Relaxed crystal structures

Ba2LuNbO6 (Fm-3m), relaxed in HSE06:
{"group": "Fm-3m", "cell": {"a": 8.376}, "sites": [["Ba", "8c", 0.25, 0.25, 0.25], ["Lu", "4a", 0, 0, 0], ["Nb", "4b", 0.5, 0.5, 0.5], ["O", "24e", 0.2629, 0, 0]]}

Ba2CaMoO6 (Fm-3m), relaxed in HSE06:
{"group": "Fm-3m", "cell": {"a": 8.373}, "sites": [["Ba", "8c", 0.25, 0.25, 0.25], ["Ca", "4a", 0, 0, 0], ["Mo", "4b", 0.5, 0.5, 0.5], ["O", "24e", 0.2723, 0, 0]]}

Ba2SrMoO6 (Fm-3m), relaxed in HSE06:
{"group": "Fm-3m", "cell": {"a": 8.574}, "sites": [["Ba", "8c", 0.25, 0.25, 0.25], ["Sr", "4a", 0, 0, 0], ["Mo", "4b", 0.5, 0.5, 0.5], ["O", "24e", 0.2779, 0, 0]]}

Ba2PtThO6 (Fm-3m), relaxed in HSE06:
{"group": "Fm-3m", "cell": {"a": 8.513}, "sites": [["Ba", "8c", 0.25, 0.25, 0.25], ["Th", "4a", 0, 0, 0], ["Pt", "4b", 0.5, 0.5, 0.5], ["O", "24e", 0.2645, 0, 0]]}

Ba2PdThO6 (Fm-3m), relaxed in HSE06:
{"group": "Fm-3m", "cell": {"a": 8.478}, "sites": [["Ba", "8c", 0.25, 0.25, 0.25], ["Th", "4a", 0, 0, 0], ["Pd", "4b", 0.5, 0.5, 0.5], ["O", "24e", 0.2651, 0, 0]]}

Ba2ZnMoO6 (Fm-3m), relaxed in HSE06:
{"group": "Fm-3m", "cell": {"a": 8.1}, "sites": [["Ba", "8c", 0.25, 0.25, 0.25], ["Zn", "4a", 0, 0, 0], ["Mo", "4b", 0.5, 0.5, 0.5], ["O", "24e", 0.2642, 0, 0]]}

Ba2PtHfO6 (Fm-3m), relaxed in HSE06:
{"group": "Fm-3m", "cell": {"a": 8.163}, "sites": [["Ba", "8c", 0.25, 0.25, 0.25], ["Hf", "4a", 0, 0, 0], ["Pt", "4b", 0.5, 0.5, 0.5], ["O", "24e", 0.2534, 0, 0]]}

Ba2MgWO6 (Fm-3m), relaxed in HSE06:
{"group": "Fm-3m", "cell": {"a": 8.1}, "sites": [["Ba", "8c", 0.25, 0.25, 0.25], ["Mg", "4a", 0, 0, 0], ["W", "4b", 0.5, 0.5, 0.5], ["O", "24e", 0.2628, 0, 0]]}
